Relaxed structures from a DFT study of the reaction GaCH3(g) → GaCH3* (adsorption of a growth species) on H-covered GaN(0001)

They can include metastable forms and reference structures, such as a clean host or a free molecule. Learned potentials proposed many of the starting structures, and made any amorphous part.

A slab (B3CF9Ga49H21N48), relaxed in r2SCAN+rVV10 with the first 45 atoms held:
131
Lattice="11.0051 0 0 -5.5026 9.5307 0 0 0 27.5" pbc="T T F"
F 3.091 1.156 6
F 8.459 2.099 6
F -0.544 3.099 6
F -2.412 4.332 6
F 2.956 5.276 6
F 4.958 6.276 6
F 3.091 7.509 6
F -2.546 8.453 6
F -0.544 9.453 6
B 3.668 0 6.457
B -1.834 3.177 6.457
B 3.668 6.354 6.457
H 9.171 0 6.987
H 0.917 1.588 6.987
H 6.42 1.588 6.987
H 3.668 3.177 6.987
H 0.917 4.765 6.987
H 6.42 4.765 6.987
H -1.834 6.354 6.987
H -4.585 7.942 6.987
H 0.917 7.942 6.987
N 3.668 0 7.997
N 9.171 0 7.997
N 0.917 1.588 7.997
N 6.42 1.588 7.997
N -1.834 3.177 7.997
N 3.668 3.177 7.997
N 0.917 4.765 7.997
N 6.42 4.765 7.997
N -1.834 6.354 7.997
N 3.668 6.354 7.997
N -4.585 7.942 7.997
N 0.917 7.942 7.997
Ga 1.834 0 8.635
Ga 7.337 0 8.635
Ga -0.917 1.588 8.635
Ga 4.586 1.588 8.635
Ga 1.834 3.177 8.635
Ga 7.337 3.177 8.635
Ga -0.917 4.765 8.635
Ga 4.585 4.765 8.635
Ga -3.668 6.354 8.635
Ga 1.834 6.354 8.635
Ga -0.917 7.942 8.635
Ga 4.585 7.942 8.635
N 1.83 -0.001 10.584
N 4.59 1.588 10.58
N 10.089 1.583 10.583
N 1.83 3.178 10.565
N 7.335 3.173 10.58
N -0.915 4.769 10.584
N 4.588 4.761 10.575
N -3.667 6.358 10.565
N 1.824 6.355 10.571
N -0.913 7.939 10.583
N 4.589 7.952 10.571
N 1.835 9.529 10.57
Ga 0.916 1.589 11.226
Ga 6.422 1.584 11.228
Ga -1.832 3.176 11.228
Ga 3.664 3.173 11.214
Ga 0.921 4.771 11.232
Ga 6.425 4.767 11.214
Ga -1.835 6.355 11.226
Ga 3.663 6.363 11.204
Ga 0.921 7.94 11.237
Ga 6.413 7.942 11.232
Ga -1.834 9.528 11.228
Ga 3.668 9.527 11.237
N 3.655 3.17 13.145
N 6.432 4.774 13.145
N 3.66 6.368 13.137
N 0.918 1.593 13.166
N 6.422 1.584 13.172
N -1.832 3.176 13.2
N 0.928 4.77 13.17
N -1.838 6.356 13.166
N 0.928 7.942 13.174
N 6.41 7.935 13.17
N -1.834 9.528 13.2
N 3.663 9.521 13.174
Ga 4.579 4.777 13.74
Ga 4.596 1.616 13.797
Ga 10.1 1.554 13.81
Ga 1.829 3.181 13.839
Ga 7.308 3.182 13.797
Ga -0.894 4.793 13.805
Ga -3.669 6.36 13.838
Ga -0.893 7.915 13.81
Ga -3.704 9.525 13.805
Ga 1.849 6.357 13.85
Ga 4.575 7.931 13.85
Ga 1.837 9.526 13.863
N 4.59 4.757 15.626
N 7.333 0.006 15.778
N -0.9 1.568 15.775
N 4.592 1.608 15.786
N 1.834 3.18 15.766
N 7.316 3.181 15.786
N -0.901 4.79 15.769
N 1.842 6.357 15.777
N 7.334 6.355 15.766
N -0.907 7.917 15.775
N 4.579 7.937 15.777
N -3.697 9.529 15.769
Ga -1.821 3.178 16.041
Ga -1.842 9.52 16.041
Ga 3.669 3.231 16.362
Ga 6.373 4.792 16.362
Ga 0.933 1.609 16.521
Ga 6.437 1.558 16.532
Ga 0.943 4.777 16.511
Ga 3.682 6.33 16.45
Ga -1.86 6.35 16.521
Ga 0.945 7.942 16.52
Ga 6.397 7.925 16.51
Ga 3.655 9.507 16.52
H 3.789 3.533 17.983
H 6.052 4.838 17.983
H 9.176 0.013 18.072
H 0.956 1.596 18.072
H 6.393 1.634 18.083
H 0.937 4.747 18.067
H -1.86 6.324 18.073
H 0.904 7.944 18.072
H 6.426 7.916 18.067
Ga 4.271 5.313 18.598
C 4.476 4.964 20.506
H 4.988 4.018 20.673
H 3.491 4.929 20.973
H 5.053 5.771 20.958

A slab (B3CF9Ga49H21N48), relaxed in r2SCAN+rVV10 with the first 45 atoms held:
131
Lattice="11.0051 0 0 -5.5026 9.5307 0 0 0 27.5" pbc="T T F"
F 3.091 1.156 6
F 8.459 2.099 6
F -0.544 3.099 6
F -2.412 4.332 6
F 2.956 5.276 6
F 4.958 6.276 6
F 3.091 7.509 6
F -2.546 8.453 6
F -0.544 9.453 6
B 3.668 0 6.457
B -1.834 3.177 6.457
B 3.668 6.354 6.457
H 9.171 0 6.987
H 0.917 1.588 6.987
H 6.42 1.588 6.987
H 3.668 3.177 6.987
H 0.917 4.765 6.987
H 6.42 4.765 6.987
H -1.834 6.354 6.987
H -4.585 7.942 6.987
H 0.917 7.942 6.987
N 3.668 0 7.997
N 9.171 0 7.997
N 0.917 1.588 7.997
N 6.42 1.588 7.997
N -1.834 3.177 7.997
N 3.668 3.177 7.997
N 0.917 4.765 7.997
N 6.42 4.765 7.997
N -1.834 6.354 7.997
N 3.668 6.354 7.997
N -4.585 7.942 7.997
N 0.917 7.942 7.997
Ga 1.834 0 8.635
Ga 7.337 0 8.635
Ga -0.917 1.588 8.635
Ga 4.586 1.588 8.635
Ga 1.834 3.177 8.635
Ga 7.337 3.177 8.635
Ga -0.917 4.765 8.635
Ga 4.585 4.765 8.635
Ga -3.668 6.354 8.635
Ga 1.834 6.354 8.635
Ga -0.917 7.942 8.635
Ga 4.585 7.942 8.635
N 1.827 0.002 10.573
N 7.337 0.004 10.567
N 4.59 1.597 10.572
N 10.088 1.585 10.582
N 1.837 3.179 10.567
N 7.332 3.173 10.584
N -0.914 4.766 10.582
N 4.585 4.759 10.584
N -3.669 6.353 10.566
N 1.832 6.352 10.582
N -0.911 7.937 10.573
N 4.585 7.946 10.581
Ga 3.671 0.005 11.207
Ga 9.168 0.001 11.228
Ga 0.918 1.592 11.224
Ga 6.412 1.585 11.239
Ga 3.669 3.169 11.238
Ga 9.169 3.177 11.228
Ga 0.919 4.763 11.228
Ga 6.418 4.763 11.22
Ga -1.832 6.355 11.22
Ga 3.669 6.352 11.228
Ga -4.585 7.945 11.221
Ga 0.92 7.945 11.224
N 3.672 0.007 13.141
N 9.167 0 13.171
N 0.921 1.602 13.154
N 6.408 1.578 13.178
N 3.665 3.161 13.178
N 9.169 3.178 13.201
N 0.919 4.762 13.171
N 6.419 4.764 13.158
N -1.837 6.358 13.156
N 3.671 6.352 13.201
N -4.58 7.942 13.156
N 0.926 7.952 13.155
Ga 1.845 0.013 13.792
Ga -0.895 1.564 13.805
Ga 7.299 3.168 13.806
Ga 4.597 4.728 13.806
Ga -0.906 4.795 13.801
Ga 1.802 6.361 13.805
Ga 7.335 6.351 13.809
Ga -0.911 7.959 13.793
Ga 4.605 7.967 13.801
Ga 7.334 0.001 13.857
Ga 4.575 1.571 13.866
Ga 1.836 3.175 13.857
N 1.823 0.021 15.698
N 7.335 6.35 15.734
N -0.893 7.943 15.698
N 4.573 1.567 15.804
N 10.096 1.572 15.77
N 1.83 3.182 15.774
N 7.303 3.177 15.77
N 4.603 4.736 15.77
N -0.914 4.792 15.795
N 1.816 6.353 15.771
N 4.608 7.958 15.794
N 1.841 9.53 15.774
Ga 9.159 3.173 16.041
Ga 3.671 6.341 16.041
Ga -1.84 6.409 16.376
Ga -4.534 7.964 16.375
Ga 9.141 0.01 16.528
Ga 0.943 1.587 16.486
Ga 6.404 1.56 16.525
Ga 3.651 3.149 16.525
Ga 0.94 4.744 16.529
Ga 6.431 4.785 16.508
Ga 0.903 7.964 16.487
Ga -1.852 9.5 16.456
H 0.946 1.506 18.043
H -1.955 6.687 18.002
H 0.833 7.927 18.044
H -4.237 8.004 18.001
H 6.449 1.599 18.076
H 3.663 3.207 18.076
H 0.893 4.787 18.079
H 6.457 4.83 18.062
H 3.7 9.521 18.079
Ga -2.453 8.467 18.598
C -2.642 8.166 20.515
H -3.108 7.202 20.711
H -3.259 8.958 20.94
H -1.658 8.195 20.984

A slab (B3CF9Ga49H21N48), relaxed in r2SCAN+rVV10 with the first 45 atoms held:
131
Lattice="11.0051 0 0 -5.5026 9.5307 0 0 0 27.5" pbc="T T F"
F 3.091 1.156 6
F 8.459 2.099 6
F -0.544 3.099 6
F -2.412 4.332 6
F 2.956 5.276 6
F 4.958 6.276 6
F 3.091 7.509 6
F -2.546 8.453 6
F -0.544 9.453 6
B 3.668 0 6.457
B -1.834 3.177 6.457
B 3.668 6.354 6.457
H 9.171 0 6.987
H 0.917 1.588 6.987
H 6.42 1.588 6.987
H 3.668 3.177 6.987
H 0.917 4.765 6.987
H 6.42 4.765 6.987
H -1.834 6.354 6.987
H -4.585 7.942 6.987
H 0.917 7.942 6.987
N 3.668 0 7.997
N 9.171 0 7.997
N 0.917 1.588 7.997
N 6.42 1.588 7.997
N -1.834 3.177 7.997
N 3.668 3.177 7.997
N 0.917 4.765 7.997
N 6.42 4.765 7.997
N -1.834 6.354 7.997
N 3.668 6.354 7.997
N -4.585 7.942 7.997
N 0.917 7.942 7.997
Ga 1.834 0 8.635
Ga 7.337 0 8.635
Ga -0.917 1.588 8.635
Ga 4.586 1.588 8.635
Ga 1.834 3.177 8.635
Ga 7.337 3.177 8.635
Ga -0.917 4.765 8.635
Ga 4.585 4.765 8.635
Ga -3.668 6.354 8.635
Ga 1.834 6.354 8.635
Ga -0.917 7.942 8.635
Ga 4.585 7.942 8.635
N 4.591 1.594 10.573
N 10.087 1.585 10.582
N 1.834 3.178 10.566
N 7.334 3.179 10.582
N -0.918 4.771 10.584
N 4.589 4.764 10.582
N -3.665 6.352 10.567
N 1.829 6.358 10.584
N -0.912 7.934 10.572
N 4.585 7.946 10.582
N -3.676 9.528 10.573
N 1.834 9.527 10.567
Ga 9.168 0 11.228
Ga 0.917 1.586 11.22
Ga 6.423 1.586 11.224
Ga -1.834 3.178 11.228
Ga 3.671 3.176 11.22
Ga 0.915 4.768 11.22
Ga 6.422 4.768 11.229
Ga -1.833 6.362 11.238
Ga 3.667 6.354 11.228
Ga 0.91 7.945 11.238
Ga 6.42 7.938 11.224
Ga -1.831 9.526 11.207
N -1.83 9.524 13.141
N 9.167 0.001 13.171
N 0.922 1.589 13.156
N 6.429 1.578 13.155
N -1.832 3.178 13.201
N 3.666 3.173 13.156
N 0.916 4.767 13.158
N 6.421 4.769 13.171
N -1.838 6.37 13.178
N 3.666 6.353 13.201
N 6.424 7.929 13.154
N 0.905 7.953 13.178
Ga -0.897 1.564 13.801
Ga 4.591 1.572 13.793
Ga 1.832 3.18 13.809
Ga 7.304 3.17 13.805
Ga 4.597 4.736 13.801
Ga -0.906 4.802 13.806
Ga 1.797 6.362 13.806
Ga 4.608 7.967 13.805
Ga -3.658 9.518 13.793
Ga 7.335 -0.001 13.857
Ga -3.666 6.355 13.858
Ga -0.927 7.96 13.866
N 4.61 1.588 15.698
N 1.832 3.181 15.734
N -3.68 9.51 15.698
N 7.343 0.001 15.774
N -0.895 1.573 15.795
N 7.319 3.178 15.77
N 4.588 4.739 15.795
N -0.9 4.795 15.77
N 7.333 6.349 15.774
N 1.801 6.353 15.77
N -0.929 7.964 15.804
N 4.594 7.959 15.77
Ga -1.831 3.19 16.041
Ga 3.656 6.358 16.041
Ga 0.968 1.567 16.375
Ga 3.662 3.122 16.375
Ga 3.651 0.031 16.457
Ga 6.406 1.567 16.487
Ga 0.928 4.746 16.508
Ga 6.443 4.787 16.529
Ga -1.851 6.382 16.525
Ga -4.559 7.944 16.487
Ga 0.901 7.971 16.525
Ga 3.638 9.521 16.529
H 1.267 1.525 18.002
H 6.334 1.605 18.044
H 3.547 2.844 18.001
H -4.557 8.024 18.044
H 9.202 0.01 18.079
H 0.954 4.701 18.062
H 6.396 4.744 18.079
H -1.84 6.323 18.076
H 0.947 7.932 18.076
Ga 3.054 1.068 18.598
C 2.885 1.38 20.514
H 2.304 2.28 20.711
H 3.88 1.491 20.946
H 2.393 0.523 20.977

A slab (B3CF9Ga49H21N48), relaxed in r2SCAN+rVV10 with the first 45 atoms held:
131
Lattice="11.0051 0 0 -5.5026 9.5307 0 0 0 27.5" pbc="T T F"
F 3.091 1.156 6
F 8.459 2.099 6
F -0.544 3.099 6
F -2.412 4.332 6
F 2.956 5.276 6
F 4.958 6.276 6
F 3.091 7.509 6
F -2.546 8.453 6
F -0.544 9.453 6
B 3.668 0 6.457
B -1.834 3.177 6.457
B 3.668 6.354 6.457
H 9.171 0 6.987
H 0.917 1.588 6.987
H 6.42 1.588 6.987
H 3.668 3.177 6.987
H 0.917 4.765 6.987
H 6.42 4.765 6.987
H -1.834 6.354 6.987
H -4.585 7.942 6.987
H 0.917 7.942 6.987
N 3.668 0 7.997
N 9.171 0 7.997
N 0.917 1.588 7.997
N 6.42 1.588 7.997
N -1.834 3.177 7.997
N 3.668 3.177 7.997
N 0.917 4.765 7.997
N 6.42 4.765 7.997
N -1.834 6.354 7.997
N 3.668 6.354 7.997
N -4.585 7.942 7.997
N 0.917 7.942 7.997
Ga 1.834 0 8.635
Ga 7.337 0 8.635
Ga -0.917 1.588 8.635
Ga 4.586 1.588 8.635
Ga 1.834 3.177 8.635
Ga 7.337 3.177 8.635
Ga -0.917 4.765 8.635
Ga 4.585 4.765 8.635
Ga -3.668 6.354 8.635
Ga 1.834 6.354 8.635
Ga -0.917 7.942 8.635
Ga 4.585 7.942 8.635
N 4.587 1.59 10.584
N 10.09 1.58 10.581
N 1.831 3.18 10.565
N 7.335 3.176 10.584
N -0.911 4.77 10.582
N 4.586 4.764 10.578
N -3.669 6.358 10.564
N 1.828 6.355 10.572
N -0.911 7.937 10.581
N 4.587 7.949 10.572
N -3.676 9.528 10.582
N 1.837 9.527 10.568
Ga 0.918 1.59 11.222
Ga 6.424 1.58 11.218
Ga -1.825 3.176 11.218
Ga 3.663 3.182 11.218
Ga 0.925 4.775 11.236
Ga 6.419 4.772 11.218
Ga -1.836 6.354 11.222
Ga 3.662 6.365 11.226
Ga 0.924 7.936 11.239
Ga 6.407 7.94 11.236
Ga -1.838 9.522 11.219
Ga 3.67 9.522 11.239
N 0.918 1.594 13.161
N 6.425 1.579 13.168
N -1.821 3.175 13.188
N 3.651 3.18 13.157
N 0.933 4.774 13.171
N 6.426 4.782 13.156
N -1.84 6.355 13.16
N 3.659 6.37 13.16
N 0.933 7.939 13.174
N 6.403 7.932 13.171
N -1.84 9.518 13.188
N 3.663 9.516 13.175
Ga 4.585 1.604 13.747
Ga 7.324 3.185 13.747
Ga 10.102 1.545 13.805
Ga 1.817 3.184 13.835
Ga -0.888 4.799 13.8
Ga 4.569 4.794 13.787
Ga -3.666 6.372 13.834
Ga -0.887 7.908 13.804
Ga -3.713 9.522 13.8
Ga 1.845 9.512 13.848
Ga 1.855 6.357 13.906
Ga 4.572 7.926 13.907
N 4.584 1.582 15.75
N 7.344 3.174 15.748
N 4.6 4.741 15.69
N 1.803 0.006 15.754
N 7.335 0.003 15.788
N -0.889 1.573 15.765
N 1.83 3.182 15.78
N -0.907 4.795 15.755
N -3.67 6.36 15.779
N 1.81 6.365 15.808
N -0.918 7.91 15.764
N 4.587 7.969 15.809
Ga -1.789 3.18 16.023
Ga -1.859 9.494 16.02
Ga 6.43 1.571 16.323
Ga 3.664 3.22 16.255
Ga 6.385 4.79 16.255
Ga 0.933 1.6 16.521
Ga 0.943 4.803 16.538
Ga -1.852 6.346 16.52
Ga 0.934 7.923 16.537
Ga 6.374 7.937 16.537
Ga 3.677 9.507 16.538
Ga 3.665 6.358 16.893
H 6.228 1.922 18.021
H 3.983 3.16 18.003
H 6.275 4.485 18.004
H 9.116 0.168 18.08
H 0.967 1.583 18.073
H 0.812 4.668 18.078
H -1.854 6.307 18.072
H -4.448 7.984 18.077
H 0.798 8.074 18.079
Ga 5.443 3.279 18.771
C 5.452 3.259 20.705
H 5.019 2.327 21.066
H 6.475 3.349 21.07
H 4.862 4.099 21.067

A slab (B3CF9Ga49H21N48), relaxed in r2SCAN+rVV10 with the first 45 atoms held:
131
Lattice="11.0051 0 0 -5.5026 9.5307 0 0 0 27.5" pbc="T T F"
F 3.091 1.156 6
F 8.459 2.099 6
F -0.544 3.099 6
F -2.412 4.332 6
F 2.956 5.276 6
F 4.958 6.276 6
F 3.091 7.509 6
F -2.546 8.453 6
F -0.544 9.453 6
B 3.668 0 6.457
B -1.834 3.177 6.457
B 3.668 6.354 6.457
H 9.171 0 6.987
H 0.917 1.588 6.987
H 6.42 1.588 6.987
H 3.668 3.177 6.987
H 0.917 4.765 6.987
H 6.42 4.765 6.987
H -1.834 6.354 6.987
H -4.585 7.942 6.987
H 0.917 7.942 6.987
N 3.668 0 7.997
N 9.171 0 7.997
N 0.917 1.588 7.997
N 6.42 1.588 7.997
N -1.834 3.177 7.997
N 3.668 3.177 7.997
N 0.917 4.765 7.997
N 6.42 4.765 7.997
N -1.834 6.354 7.997
N 3.668 6.354 7.997
N -4.585 7.942 7.997
N 0.917 7.942 7.997
Ga 1.834 0 8.635
Ga 7.337 0 8.635
Ga -0.917 1.588 8.635
Ga 4.586 1.588 8.635
Ga 1.834 3.177 8.635
Ga 7.337 3.177 8.635
Ga -0.917 4.765 8.635
Ga 4.585 4.765 8.635
Ga -3.668 6.354 8.635
Ga 1.834 6.354 8.635
Ga -0.917 7.942 8.635
Ga 4.585 7.942 8.635
N 1.828 0 10.574
N 7.335 0 10.571
N -0.908 1.587 10.582
N 4.582 1.593 10.573
N 1.834 3.174 10.566
N 7.333 3.18 10.581
N -0.915 4.771 10.582
N 4.588 4.76 10.582
N -3.669 6.357 10.566
N 1.831 6.35 10.581
N -0.92 7.938 10.574
N 4.594 7.943 10.582
Ga 3.663 0 11.229
Ga 9.179 0 11.208
Ga 0.929 1.583 11.241
Ga 6.406 1.595 11.217
Ga -1.831 3.179 11.22
Ga 3.665 3.173 11.233
Ga 0.919 4.757 11.225
Ga 6.422 4.773 11.225
Ga -1.838 6.358 11.233
Ga 3.671 6.352 11.22
Ga -4.573 7.948 11.241
Ga 0.904 7.935 11.217
N 3.659 0 13.166
N 9.181 0 13.152
N 0.937 1.586 13.177
N 6.402 1.593 13.156
N -1.829 3.179 13.193
N 3.654 3.171 13.165
N 0.922 4.756 13.166
N 6.425 4.775 13.165
N -1.849 6.36 13.165
N 3.674 6.352 13.192
N -4.565 7.945 13.177
N 0.9 7.937 13.156
Ga 7.331 0 13.727
Ga -0.881 1.571 13.784
Ga 7.311 3.183 13.776
Ga 4.601 4.723 13.802
Ga -0.902 4.808 13.802
Ga 1.809 6.348 13.777
Ga 4.622 7.959 13.783
Ga 1.853 0 13.912
Ga 4.549 1.578 13.854
Ga 1.836 3.17 13.87
Ga -3.666 6.36 13.87
Ga -0.954 7.953 13.854
N 7.327 0 15.664
N 1.816 0 15.814
N 4.576 1.627 15.768
N 10.088 1.568 15.772
N 1.833 3.177 15.787
N 7.329 3.183 15.771
N -0.893 4.78 15.76
N 4.609 4.752 15.76
N 1.827 6.347 15.772
N 7.335 6.353 15.787
N -0.927 7.904 15.768
N 4.586 7.963 15.771
Ga -1.818 3.191 16.029
Ga 3.685 6.34 16.031
Ga 6.377 1.578 16.242
Ga 0.875 7.953 16.24
Ga 9.139 0 16.297
Ga 0.969 1.57 16.542
Ga 3.659 3.161 16.529
Ga 0.925 4.725 16.527
Ga 6.428 4.805 16.527
Ga -1.844 6.369 16.529
Ga -4.533 7.961 16.542
Ga 3.682 -0.001 16.918
H 6.619 1.344 17.99
H 1.12 8.183 17.989
H 3.286 9.53 18.009
H 0.765 1.657 18.081
H 3.687 3.291 18.075
H 6.418 4.688 18.074
H 0.916 4.843 18.074
H -1.815 6.24 18.075
H 6.265 7.873 18.081
Ga 1.707 9.529 18.75
C 1.738 9.529 20.686
H 7.718 0.908 21.047
H 2.291 8.662 21.045
H 0.713 9.485 21.052
